Relaxed surfaces of ScSn3Ag4Te8 (R-3m)

Miller indices refer to the conventional cell with roughly a = 4.3 Å, c = 83.7 Å. A slab's termination, or an adsorbate's site, needn't be the most stable one. Unless it was free, the lattice is the bulk crystal's, which may come from another functional.

A (0001) slab (8 Ag, 2 Sc, 6 Sn and 16 Te atoms), relaxed in r2SCAN with the first 22 atoms held:
32
Lattice="4.2703 0 0 0 7.3964 0 0 0 42.796" pbc="T T F"
Te 0 0 12.608
Te 2.135 3.698 12.608
Ag 0 2.465 14.466
Ag 2.135 6.164 14.466
Te 2.135 1.233 16.097
Te 0 4.931 16.097
Sn 0 0 17.921
Sn 2.135 3.698 17.921
Te 0 2.465 19.732
Te 2.135 6.164 19.732
Ag 2.135 1.233 21.417
Ag 0 4.931 21.417
Te 0 0 23.077
Te 2.135 3.698 23.077
Sn 0 2.465 24.906
Sn 2.135 6.164 24.906
Te 2.135 1.233 26.735
Te 0 4.931 26.735
Ag 0 0 28.395
Ag 2.135 3.698 28.395
Te 0 2.465 30.08
Te 2.135 6.164 30.08
Te 2.135 5.772 9.092
Ag 0 7.377 9.092
Te 0 2.612 9.244
Sc 2.135 1.336 10.885
Sc 0 4.924 11.007
Sn 0 4.916 31.799
Sn 2.135 1.214 32.028
Te 2.135 3.828 33.745
Te 0 7.305 33.718
Ag 0 2.431 34.757

A (0001) slab (4 Ag, 1 Sc, 3 Sn and 8 Te atoms), relaxed in r2SCAN with the first 10 atoms held:
16
Lattice="4.2703 0 0 -2.1352 3.6982 0 0 0 40.9376" pbc="T T F"
Ag 0 0 12.608
Te 0 2.465 14.239
Sn 2.135 1.233 16.062
Te 0 0 17.874
Ag 0 2.465 19.558
Te 2.135 1.233 21.219
Sn 0 0 23.048
Te 0 2.465 24.876
Ag 2.135 1.233 26.537
Te 0 0 28.222
Te 0 0 7.624
Sc 0 2.465 9.119
Te 2.135 1.233 10.891
Sn 0 2.465 30.001
Te 2.135 1.233 32.01
Ag 0 0 33.116

A (10-17) slab (24 Ag, 6 Sc, 18 Sn and 48 Te atoms), relaxed in r2SCAN with the first 34 atoms held:
96
Lattice="4.2703 0 0 0 58.4003 0 0 0 25.4991" pbc="T T F"
Sn 0 11.868 10.983
Sn 2.135 41.068 10.983
Te 0 2.724 11.231
Te 2.135 31.924 11.231
Ag 2.135 22.935 11.431
Ag 0 52.135 11.431
Te 2.135 13.979 11.62
Te 0 43.179 11.62
Sn 2.135 4.83 11.87
Sn 0 34.03 11.87
Te 0 25.074 12.059
Te 2.135 54.274 12.059
Ag 0 15.93 12.307
Ag 2.135 45.13 12.307
Te 0 6.925 12.512
Te 2.135 36.125 12.512
Sc 2.135 27.014 12.75
Sc 0 56.215 12.75
Te 2.135 17.904 12.987
Te 0 47.104 12.987
Ag 2.135 8.899 13.192
Ag 0 38.099 13.192
Te 0 28.955 13.44
Te 2.135 58.155 13.44
Sn 0 19.998 13.629
Sn 2.135 49.198 13.629
Te 0 10.849 13.879
Te 2.135 40.049 13.879
Ag 0 1.894 14.068
Ag 2.135 31.094 14.068
Te 2.135 22.105 14.268
Te 0 51.305 14.268
Sn 2.135 12.961 14.516
Sn 0 42.161 14.516
Te 2.135 2.138 7.319
Te 0 31.295 7.31
Sn 0 40.093 7.362
Te 2.135 42.062 7.91
Te 0 53.819 8.135
Te 0 13.048 8.207
Te 2.135 24.515 8.191
Sn 0 3.794 8.445
Sn 2.135 32.957 8.43
Ag 2.135 14.744 8.702
Te 0 16.546 8.947
Ag 0 43.983 8.905
Te 2.135 6.086 9.026
Te 0 35.253 8.956
Ag 0 23.153 9.443
Sc 0 26.152 9.445
Te 2.135 45.879 9.386
Ag 2.135 52.455 9.385
Sc 2.135 55.406 9.443
Ag 2.135 37.023 9.601
Ag 0 7.882 9.667
Ag 2.135 0.998 9.857
Ag 0 30.179 9.86
Te 2.135 28.08 10.013
Te 0 57.319 10.035
Sn 2.135 18.541 10.115
Te 0 38.964 10.073
Sn 0 47.868 10.17
Te 2.135 9.779 10.381
Te 0 20.686 10.584
Te 2.135 50.041 10.631
Te 2.135 3.987 14.868
Te 0 33.343 14.915
Te 2.135 44.25 15.118
Sn 0 6.161 15.329
Te 0 15.064 15.426
Sn 2.135 35.487 15.384
Te 2.135 25.949 15.486
Te 0 55.11 15.464
Ag 0 23.85 15.639
Ag 2.135 53.031 15.642
Ag 0 46.147 15.832
Ag 2.135 17.006 15.898
Ag 2.135 1.574 16.114
Te 2.135 8.15 16.113
Sc 0 27.877 16.055
Ag 0 30.876 16.056
Sc 2.135 57.023 16.056
Te 0 18.776 16.543
Te 2.135 47.943 16.473
Ag 0 10.046 16.594
Te 0 37.483 16.552
Ag 2.135 39.285 16.797
Sn 2.135 21.072 17.069
Sn 0 50.234 17.054
Te 2.135 29.514 17.308
Te 0 40.98 17.293
Te 0 0.21 17.364
Te 2.135 11.967 17.589
Sn 0 13.936 18.137
Te 0 22.734 18.189
Te 2.135 51.891 18.18

A (1 0 -1 16) slab (16 Ag, 4 Sc, 12 Sn and 32 Te atoms), relaxed in r2SCAN with the first 32 atoms held:
64
Lattice="4.2703 0 0 0 34.1644 0 0 0 24.0674" pbc="T T F"
Te 2.135 2.215 10.47
Sc 0 4.274 10.524
Ag 0 8.562 10.512
Sn 0 12.806 10.53
Te 2.135 14.997 10.491
Ag 0 17.084 10.525
Sn 0 21.356 10.524
Te 2.135 23.561 10.475
Ag 0 25.629 10.522
Sn 0 29.907 10.517
Te 2.135 32.107 10.471
Ag 0 34.151 10.536
Te 2.135 6.333 10.578
Te 2.135 10.605 10.576
Te 2.135 19.151 10.573
Te 2.135 27.716 10.556
Te 0 0.078 13.491
Te 0 4.351 13.489
Sc 2.135 6.409 13.544
Ag 2.135 10.697 13.531
Te 0 17.132 13.511
Ag 2.135 19.219 13.545
Sn 2.135 23.491 13.544
Te 0 25.696 13.494
Ag 2.135 27.764 13.542
Sn 2.135 32.042 13.537
Ag 2.135 2.121 13.556
Te 0 8.468 13.598
Te 0 12.741 13.596
Sn 2.135 14.941 13.55
Te 0 21.286 13.593
Te 0 29.851 13.576
Te 0 0.113 7.342
Te 0 12.828 7.445
Te 0 4.155 7.515
Te 0 8.384 7.472
Te 0 16.918 7.53
Te 0 21.407 7.459
Te 0 25.503 7.498
Te 0 29.977 7.465
Ag 2.135 6.39 7.646
Sn 2.135 10.552 7.641
Ag 2.135 14.85 7.619
Sn 2.135 19.099 7.643
Ag 2.135 23.435 7.61
Sn 2.135 27.68 7.625
Ag 2.135 32.052 7.614
Sc 2.135 2.061 7.69
Sn 0 0.131 16.426
Ag 0 4.293 16.422
Sc 0 8.622 16.377
Sn 0 17.168 16.442
Sn 0 25.749 16.424
Ag 0 29.997 16.448
Ag 0 12.795 16.454
Ag 0 21.413 16.457
Te 2.135 27.93 16.538
Te 2.135 2.299 16.595
Te 2.135 6.529 16.552
Te 2.135 14.87 16.602
Te 2.135 19.345 16.57
Te 2.135 23.441 16.608
Te 2.135 32.02 16.622
Te 2.135 10.57 16.726

A (1 0 -1 10) slab (16 Ag, 4 Sc, 12 Sn and 32 Te atoms), relaxed in r2SCAN with the first 26 atoms held:
64
Lattice="4.2703 0 0 0 30.4983 0 0 0 28.4396" pbc="T T F"
Ag 0 9.566 11.684
Ag 2.135 24.798 11.691
Te 2.135 11.583 12.14
Te 0 26.996 12.068
Sn 0 13.754 12.529
Sc 2.135 29.004 12.529
Te 2.135 15.925 12.917
Te 0 0.512 12.989
Ag 2.135 2.71 13.366
Ag 0 17.943 13.373
Te 0 4.701 13.834
Te 2.135 19.982 13.82
Sn 2.135 6.867 14.224
Sn 0 22.137 14.215
Te 0 9.022 14.62
Te 2.135 24.303 14.606
Ag 2.135 11.061 15.066
Ag 0 26.293 15.074
Te 0 13.078 15.523
Te 2.135 28.491 15.45
Sc 0 0 15.911
Sn 2.135 15.249 15.911
Te 0 17.42 16.299
Te 2.135 2.007 16.372
Ag 0 4.205 16.748
Ag 2.135 19.437 16.756
Sn 0 19.078 7.352
Te 2.135 21.051 7.74
Te 0 6.372 7.824
Ag 2.135 8.091 8.314
Te 2.135 26.074 8.256
Te 0 9.922 8.654
Sn 2.135 12.146 9.277
Sc 0 27.812 9.341
Te 0 14.32 9.411
Ag 0 24.825 9.623
Te 2.135 29.804 9.636
Ag 2.135 16.264 10.025
Ag 0 1.41 10.141
Te 0 18.241 10.202
Te 2.135 3.329 10.395
Sn 0 5.467 10.585
Sn 2.135 20.501 10.655
Te 0 22.565 11.118
Te 2.135 7.515 11.347
Te 0 21.488 17.093
Te 2.135 6.438 17.321
Sn 0 8.503 17.785
Sn 2.135 23.537 17.855
Te 0 25.675 18.045
Te 2.135 10.763 18.238
Ag 2.135 27.594 18.299
Ag 0 12.74 18.415
Ag 2.135 4.179 18.817
Te 0 29.698 18.803
Te 2.135 14.684 19.028
Sc 2.135 1.192 19.099
Sn 0 16.858 19.162
Te 2.135 19.081 19.786
Ag 0 20.912 20.126
Te 0 2.93 20.183
Te 2.135 22.632 20.615
Te 0 7.953 20.699
Sn 2.135 9.926 21.087
